Relaxed structures from a DFT study of Y in place of Hf paired with a vacancy of O at the 180° domain wall on (010) in polar orthorhombic (Pca21) Hf0.5Zr0.5O2

They can include metastable forms and reference structures, such as a clean host or a free molecule. Learned potentials proposed many of the starting structures, and made any amorphous part.

The defect with the wall at one place (Hf27O111YZr28, charge +1), relaxed in r2SCAN+rVV10:
167
Lattice="5.0629 5.2509 0 -5.0629 5.2509 0 0.001 0.0001 35.2089" pbc="T T T"
O -1.219 1.372 0.226
O -3.767 6.504 0.23
O 1.296 6.504 0.23
O -1.219 6.623 0.226
Hf 0.076 2.805 1.148
Hf 0.076 8.056 1.147
Zr -2.458 5.074 1.154
Zr 2.605 5.074 1.154
O -3.107 3.271 2.102
O 1.955 3.272 2.102
O -0.565 4.561 2.13
O -0.565 9.811 2.13
O -0.549 1.938 2.879
O -3.091 5.899 2.904
O 1.972 5.9 2.905
O -0.548 7.189 2.879
Hf 0.104 0.177 3.841
Hf 0.104 5.429 3.841
Zr -2.427 7.708 3.834
Zr 2.636 7.708 3.835
O -1.158 3.868 4.81
O -3.704 4.016 4.807
O 1.359 4.016 4.807
O -1.158 9.119 4.81
O -1.149 1.24 5.223
O -1.149 6.49 5.224
O -3.697 6.647 5.225
O 1.367 6.646 5.226
Hf 0.103 2.804 6.159
Zr -2.428 5.09 6.167
Zr 2.635 5.09 6.167
Hf 0.103 8.053 6.161
O -3.116 3.3 7.149
O 1.945 3.301 7.149
O -0.573 4.546 7.178
O -0.571 9.799 7.175
O -0.559 1.928 7.882
O -3.099 5.922 7.909
O 1.966 5.918 7.912
O -0.557 7.181 7.884
Zr -2.413 7.721 8.846
Zr 2.655 7.718 8.844
Hf 0.119 0.187 8.852
Hf 0.121 5.43 8.855
O -1.141 3.864 9.842
O -3.687 4.03 9.836
O 1.372 4.029 9.844
O -1.144 9.129 9.836
O -1.126 6.498 10.244
O -3.674 6.662 10.245
O 1.393 6.662 10.25
O -1.123 1.246 10.256
Hf 0.122 2.806 11.191
Zr -2.407 5.1 11.178
Zr 2.655 5.103 11.187
Hf 0.128 8.075 11.161
O -3.103 3.311 12.193
O 1.968 3.308 12.173
O -0.54 4.56 12.188
O -0.54 9.814 12.199
O -3.084 5.912 12.919
O 2.001 5.934 12.946
O -0.536 7.191 12.892
O -0.54 1.942 12.958
Zr -2.362 7.714 13.837
Hf 0.136 0.186 13.891
Hf 0.129 5.479 13.851
Zr 2.656 7.739 13.883
O -1.127 3.935 14.82
O 1.383 4.045 14.83
O -1.143 9.147 14.825
O -3.676 4.048 14.918
O -3.632 6.682 15.219
O -1.106 6.49 15.289
O 1.403 6.686 15.27
O -1.086 1.328 15.415
Hf 0.218 2.908 16.032
Hf 0.1 8.065 16.24
Zr -2.414 5.095 16.258
Zr 2.652 5.11 16.258
O -0.679 9.775 17.176
O -3.22 3.379 17.343
O 1.859 3.365 17.25
O -0.65 4.309 17.325
O -3.167 6.059 17.86
O -0.563 7.104 17.932
O 2.012 5.994 17.984
Y -4.918 5.263 19.001
Hf 0.1 5.371 18.973
Zr -2.424 7.691 18.971
Zr 2.474 7.752 19.101
O -1.142 3.811 19.9
O 1.375 4.021 19.927
O -1.183 8.975 20.038
O -3.669 3.944 20.082
O -1.204 1.297 20.212
O -1.16 6.395 20.3
O 1.303 6.597 20.377
O -3.661 6.659 20.367
Hf 0.106 2.768 21.317
Zr 2.643 5.058 21.348
Zr -2.407 5.077 21.4
Hf 0.072 7.992 21.402
O -3.124 3.252 22.326
O 1.939 3.283 22.293
O -0.567 4.53 22.295
O -0.566 9.804 22.294
O -0.608 1.89 23.002
O -0.643 7.13 23.049
O -3.146 5.89 23.081
O 1.912 5.884 23.056
Zr 2.586 7.677 24.05
Hf 0.05 0.16 24.05
Hf 0.056 5.397 24.056
Zr -2.497 7.689 24.055
O 3.815 3.982 24.95
O 1.268 3.863 24.966
O -1.243 3.98 24.954
O 1.27 9.111 24.963
O 1.295 1.356 25.407
O -1.217 6.49 25.411
O 3.853 6.488 25.404
O 1.297 6.598 25.399
Hf 0.008 2.79 26.362
Zr -2.522 5.058 26.361
Zr 2.546 5.058 26.365
Hf 0.009 8.038 26.352
O -1.871 3.252 27.281
O 0.652 4.55 27.314
O -1.871 8.503 27.28
O 0.649 9.801 27.312
O 0.652 1.919 28.065
O -1.87 5.886 28.089
O 3.197 5.888 28.086
O 0.653 7.169 28.06
Hf 0.004 5.414 29.05
Zr -2.526 7.692 29.045
Zr 2.535 7.693 29.046
Hf 0.006 0.161 29.051
O 1.263 3.856 29.985
O -1.255 3.997 29.982
O 3.808 3.997 29.982
O 1.262 9.106 29.986
O -1.249 1.371 30.412
O -3.795 6.483 30.41
O 1.268 6.483 30.408
O -1.248 6.622 30.412
Hf 0.007 2.792 31.364
Zr -2.524 5.07 31.374
Zr 2.538 5.07 31.373
Hf 0.006 8.043 31.365
O -1.863 3.264 32.306
O 0.654 4.555 32.33
O -1.863 8.515 32.306
O 0.655 9.806 32.33
O 0.67 1.931 33.084
O -1.853 5.888 33.112
O 3.21 5.888 33.112
O 0.67 7.182 33.083
Hf 0.031 0.177 34.059
Hf 0.031 5.428 34.059
Zr -2.499 7.695 34.055
Zr 2.564 7.695 34.055
O -1.191 3.878 34.984
O -3.738 3.997 34.984
O 1.325 3.997 34.985
O -1.191 9.129 34.984
